Relaxed surfaces of OsAsSe (P21/c)

Miller indices refer to the conventional cell with roughly a = 6.2 Å, b = 6.1 Å, c = 6.2 Å, beta = 112.8°. A slab's termination, or an adsorbate's site, needn't be the most stable one. Unless it was free, the lattice is the bulk crystal's, which may come from another functional.

A (100) slab (8 As, 8 Os and 8 Se atoms), relaxed in r2SCAN:
24
Lattice="6.1102 0 0 0 6.2217 0 0 0 23.9768" pbc="T T F"
Se 0.751 3.106 7.226
Se 2.304 6.217 7.226
Os 0.06 0.851 7.951
Os 2.996 3.962 7.951
As 3.916 1.712 8.215
As 5.25 4.823 8.215
As 0.855 1.449 10.064
As 2.2 4.56 10.064
Os 3.054 2.338 10.422
Os 0.001 5.448 10.422
Se 3.794 0.007 11.103
Se 5.371 3.117 11.103
Se 2.316 2.321 12.873
Se 0.739 5.432 12.873
Os 6.109 3.101 13.554
Os 3.056 6.212 13.554
As 5.255 0.879 13.913
As 3.91 3.99 13.913
As 2.195 0.616 15.762
As 0.86 3.727 15.762
Os 6.051 1.477 16.026
Os 3.115 4.588 16.026
Se 3.807 2.333 16.751
Se 5.359 5.444 16.751
